Relaxed structures: In0.375Ga0.625As/Al0.0625Ga0.9375As0.75Sb0.25 on GaAs(001)

Each layer is strained to the substrate's lattice, and an alloy is one quasirandom cell.

A superlattice of the two layers (Al2As43Ga37In9Sb5), relaxed in r2SCAN:
96
Lattice="7.9917 0 0 0 7.9917 0 0 0 35.5328" pbc="T T T"
Ga 0.005 4.045 0.613
Ga 3.992 4.047 0.639
Ga 4.015 7.938 0.691
In 7.97 7.967 0.72
As 5.998 4.093 2.048
As 1.995 4.089 2.053
As 2.11 7.893 2.193
As 5.878 7.896 2.232
Ga 2.033 5.947 3.647
In 2.042 2.038 3.651
In 5.95 2.054 3.662
Ga 5.96 5.938 3.658
As 0.003 5.979 5.025
As 3.994 5.879 5.147
As 0.003 1.989 5.211
As 3.993 2.106 5.339
In 0.001 4.034 6.761
Ga 3.994 4.038 6.772
In 3.995 7.943 6.761
In 7.991 7.933 6.761
As 2.099 4.015 8.296
As 5.891 4.015 8.297
As 1.999 7.982 8.415
As 5.991 7.982 8.415
Ga 2.034 2.041 9.764
Ga 5.956 2.039 9.767
Ga 2.033 5.959 9.762
Ga 5.956 5.961 9.765
As 0.001 2.121 11.138
As 0.001 5.886 11.098
As 3.992 5.983 11.219
As 3.992 2.002 11.264
In 0.013 7.976 12.616
Ga 3.997 4.023 12.677
Ga 7.988 4.035 12.658
Ga 3.985 7.956 12.661
As 1.993 4.081 14.09
As 5.996 4.08 14.096
As 5.911 7.902 14.126
As 2.081 7.905 14.169
In 5.973 1.991 15.641
Ga 2.01 5.971 15.646
Ga 5.979 5.998 15.625
In 2.013 2.02 15.667
As 4.006 5.993 17.1
As 7.979 6.014 17.065
As 4.005 1.99 17.305
As 7.977 1.973 17.267
Ga 7.91 4.043 18.533
Ga 4.069 4.045 18.582
Al 0.007 7.941 18.619
Ga 3.988 7.94 18.641
As 6.004 4.026 20.043
As 6.003 7.952 20.037
Sb 1.98 4.031 20.093
As 1.987 7.954 20.091
Ga 6.006 1.989 21.426
Ga 5.994 5.995 21.497
Ga 1.987 1.911 21.573
Ga 1.993 6.081 21.651
As 4.049 1.98 22.899
As 7.939 1.979 22.949
As 4.047 6.006 22.984
As 7.934 6.008 22.992
Ga 4.077 3.959 24.346
Ga 4.093 0.032 24.368
Ga 7.882 0.006 24.404
Ga 7.9 3.986 24.386
Sb 2.008 0.021 25.908
As 5.972 0.023 25.89
Sb 2.014 3.969 25.91
As 5.97 3.969 25.887
Ga 5.93 6.005 27.272
Ga 5.987 1.981 27.363
Ga 2.109 5.991 27.491
Ga 1.993 1.995 27.569
As 4.052 1.975 28.881
As 7.927 1.968 28.896
As 4.083 6.022 28.886
Sb 7.947 6.009 28.904
Ga 4.112 3.991 30.252
Ga 4.036 0.014 30.373
Ga 7.871 3.891 30.372
Al 7.973 0.104 30.472
As 2.028 0.041 31.834
Sb 2.036 3.97 31.788
As 5.948 3.966 31.846
As 5.978 0.035 31.879
Ga 5.976 5.987 33.239
Ga 5.946 2.011 33.332
Ga 2.015 6.071 33.285
Ga 2.049 1.937 33.381
As 7.98 5.948 34.632
As 7.983 2.066 34.712
As 4.006 6.015 34.709
As 4.009 1.977 34.843
